Relaxed surfaces of Cu2AlBSe4 (I-4)

Miller indices refer to the conventional cell with roughly a = 5.5 Å, c = 10.5 Å. A slab's termination, or an adsorbate's site, needn't be the most stable one. Unless it was free, the lattice is the bulk crystal's, which may come from another functional.

A (102) slab (6 Al, 6 B, 12 Cu and 24 Se atoms), relaxed in r2SCAN+rVV10 with the first 16 atoms held:
48
Lattice="5.4017 0 0 0 15.0047 0 0 0 23.8662" pbc="T T F"
Se 1.484 5.384 10.819
Cu 0 3.475 11.002
Cu 0 7.226 11.002
Se 1.199 9.274 10.988
B 0 10.977 11.002
Se 1.217 12.668 11.028
Al 0 14.729 11.002
Se 1.501 1.579 11.173
Se 4.184 10.941 12.693
B 2.701 1.53 12.876
Se 3.918 3.221 12.902
Al 2.701 5.282 12.876
Cu 2.701 9.033 12.876
Cu 2.701 12.784 12.876
Se 3.9 14.831 12.863
Se 4.202 7.137 13.048
Se 1.552 9.219 6.899
Se 1.162 1.494 7.02
Se 1.329 13.286 7.019
Se 1.632 5.385 7.416
Cu 0.618 11.192 7.722
B 0.394 14.8 7.739
Cu 0.376 7.411 7.794
Al 0.568 3.451 8.22
Se 4.175 14.826 8.949
Cu 2.552 1.71 8.977
Al 2.569 9.215 8.98
Cu 2.593 12.783 9.028
B 2.738 5.497 9.132
Se 3.849 3.682 9.182
Se 3.9 7.167 9.174
Se 4.216 11.012 9.275
Se 1.496 1.597 14.566
Se 1.164 5.304 14.741
B 5.379 7.054 14.824
Se 1.232 8.756 14.754
Al 5.395 10.752 14.758
Cu 5.345 14.788 14.835
Se 1.411 12.778 14.887
Cu 5.017 3.386 15.015
Al 3.362 1.516 16.03
Cu 3.146 8.952 16.038
B 3.019 12.736 16.006
Cu 3.109 5.114 16.12
Se 4.395 7.061 16.56
Se 3.912 11.076 16.637
Se 3.949 14.316 16.782
Se 4.17 3.275 17.223

A (102) slab (9 Al, 9 B, 18 Cu and 36 Se atoms), relaxed in r2SCAN+rVV10 with the first 24 atoms held:
72
Lattice="5.4017 0 0 0 15.0047 0 0 0 29.4891" pbc="T T F"
Se 4.184 10.941 12.693
B 2.701 1.53 12.876
Se 3.918 3.221 12.902
Al 2.701 5.282 12.876
Cu 2.701 9.033 12.876
Cu 2.701 12.784 12.876
Se 3.9 14.831 12.863
Se 4.202 7.137 13.048
Se 1.484 1.494 14.567
Se 1.199 5.384 14.737
Cu 0 3.337 14.751
B 0 7.088 14.751
Se 1.217 8.779 14.777
Al 0 10.839 14.751
Cu 0 14.591 14.751
Se 1.501 12.695 14.922
Se 4.184 7.052 16.442
Al 2.701 1.392 16.625
Cu 2.701 5.144 16.625
Cu 2.701 8.895 16.625
Se 3.9 10.942 16.611
B 2.701 12.646 16.625
Se 3.918 14.337 16.651
Se 4.202 3.248 16.796
Se 1.543 9.218 6.88
Se 1.15 1.499 7.004
Se 1.327 13.288 6.999
Se 1.627 5.392 7.432
Cu 0.618 11.196 7.708
B 0.386 14.799 7.718
Cu 0.371 7.42 7.793
Al 0.58 3.444 8.237
Se 4.163 14.819 8.919
Cu 2.558 1.708 8.953
Al 2.567 9.222 8.956
Cu 2.57 12.779 9.025
B 2.739 5.512 9.142
Se 3.837 3.69 9.159
Se 3.901 7.181 9.183
Se 4.209 11.011 9.255
Se 1.483 5.419 10.831
Cu 0.045 3.422 10.895
Cu 0.01 7.288 10.998
Se 1.232 9.31 10.985
B 5.37 10.961 10.986
Se 1.2 12.663 11.024
Al 5.352 14.684 10.993
Se 1.501 1.518 11.145
Se 1.492 12.618 18.333
Se 1.187 1.519 18.497
B 5.366 3.229 18.483
Se 1.226 4.889 18.517
Al 5.365 6.957 18.547
Cu 0.039 10.684 18.51
Cu 0.003 14.462 18.494
Se 1.518 8.769 18.674
Se 4.187 3.279 20.196
Se 3.852 6.973 20.408
Se 3.935 10.425 20.365
Al 2.714 12.431 20.4
Cu 2.641 1.466 20.456
B 2.673 8.724 20.462
Se 4.118 14.458 20.509
Cu 2.299 5.043 20.64
Al 0.657 3.199 21.646
B 0.324 14.42 21.632
Cu 0.44 10.637 21.656
Cu 0.413 6.791 21.767
Se 1.688 8.751 22.195
Se 1.213 12.755 22.262
Se 1.249 0.993 22.407
Se 1.468 4.946 22.858
